Relaxed structures: P42/nmc ZrO2(001) on I4/mmm Ba4Sb2O(001)

2 cells of ZrO2(001) on 1 of Ba4Sb2O(001), with [1-10] along [010]; the film is strained by +3.3% and +3.3% in the plane and −1.1% along its normal. The learned potential PET-MAD placed the film on the substrate, for up to three pairs of terminations. DFT then relaxed up to 6 Å on each side of the interface, with the rest of the substrate held and the rest of the film rigid, and the same atoms of each slab alone.

The interface (12 Ba, 31 O, 6 Sb and 14 Zr atoms), relaxed in r2SCAN+rVV10:
63
Lattice="5.2513 0 0 0 5.2513 0 0 0 57.6" pbc="T T F"
Ba 0 0.003 6.731
Sb 2.627 2.626 7.298
O 0.005 0.003 9.366
Ba 2.623 0 9.715
Ba 0.003 2.629 9.718
Sb 2.626 2.626 12.352
Ba 0 0 12.952
Ba 2.626 2.626 15.851
Sb 0 0 16.451
Ba 2.626 0 18.959
Ba 0 2.626 18.959
O 2.626 2.626 18.959
Sb 0 0 21.467
Ba 2.626 2.626 22.067
Ba 0 0 24.966
Sb 2.626 2.626 25.566
O 0.002 5.25 27.946
Ba 2.628 0.002 28.043
Ba 0.005 2.625 28.044
Sb 2.637 2.629 30.592
Ba 5.246 5.239 31.108
O 1.163 1.148 33.297
O 4.091 4.132 33.374
Zr 2.626 2.627 33.775
Zr 0.028 0.042 34.533
O 3.775 1.48 34.994
O 1.404 3.726 34.96
O 1.2 1.189 36.039
O 4.26 4.317 36.152
Zr 0.355 2.853 36.834
Zr 2.912 0.369 36.92
O 4.029 1.874 37.794
O 1.491 4.301 37.76
O 1.258 1.939 38.605
O 3.787 4.735 38.683
Zr 4.944 0.92 39.582
Zr 2.319 3.546 39.582
O 3.637 2.237 40.583
O 1.011 4.863 40.583
O 1.012 2.237 41.153
O 3.638 4.862 41.153
Zr 2.319 0.92 42.156
Zr 4.944 3.546 42.156
O 3.635 2.231 43.157
O 1.009 4.857 43.157
O 1.008 2.232 43.726
O 3.633 4.858 43.726
Zr 4.944 0.92 44.728
Zr 2.319 3.546 44.728
O 3.646 2.247 45.689
O 1.021 4.873 45.689
O 1.012 2.235 46.362
O 3.638 4.861 46.362
Zr 2.3 0.903 47.321
Zr 4.925 3.529 47.321
O 3.631 2.205 48.239
O 1.006 4.831 48.239
O 1.014 2.196 49.052
O 3.639 4.822 49.052
Zr 4.95 0.885 49.924
Zr 2.324 3.511 49.924
O 3.636 2.2 50.818
O 1.01 4.825 50.818

The strained slab of P42/nmc ZrO2(001) alone (28 O and 14 Zr atoms), relaxed in r2SCAN+rVV10:
42
Lattice="5.2513 0 0 0 5.2513 0 0 0 30.72" pbc="T T F"
O 2.268 2.319 6.618
O 4.896 4.944 6.616
Zr 1.008 1.06 7.458
Zr 3.635 3.686 7.456
O 4.746 2.175 8.274
O 2.123 4.801 8.273
O 1.778 1.846 9.336
O 4.407 4.474 9.333
Zr 2.918 0.313 10.187
Zr 0.29 2.939 10.189
O 4.072 1.821 11.08
O 1.449 4.446 11.079
O 1.213 2.034 11.95
O 3.842 4.658 11.948
Zr 4.929 0.942 12.885
Zr 2.303 3.568 12.885
O 3.621 2.259 13.886
O 0.995 4.884 13.886
O 0.996 2.258 14.456
O 3.622 4.884 14.456
Zr 2.303 0.942 15.459
Zr 4.928 3.567 15.459
O 3.619 2.253 16.46
O 0.993 4.879 16.46
O 0.992 2.254 17.029
O 3.617 4.879 17.029
Zr 4.929 0.942 18.031
Zr 2.303 3.568 18.031
O 3.631 2.269 18.992
O 1.005 4.895 18.992
O 0.997 2.257 19.666
O 3.622 4.883 19.666
Zr 2.284 0.925 20.624
Zr 4.91 3.55 20.624
O 3.615 2.227 21.542
O 0.99 4.852 21.542
O 0.998 2.218 22.355
O 3.623 4.843 22.355
Zr 4.934 0.907 23.227
Zr 2.308 3.533 23.227
O 3.62 2.222 24.122
O 0.995 4.847 24.122
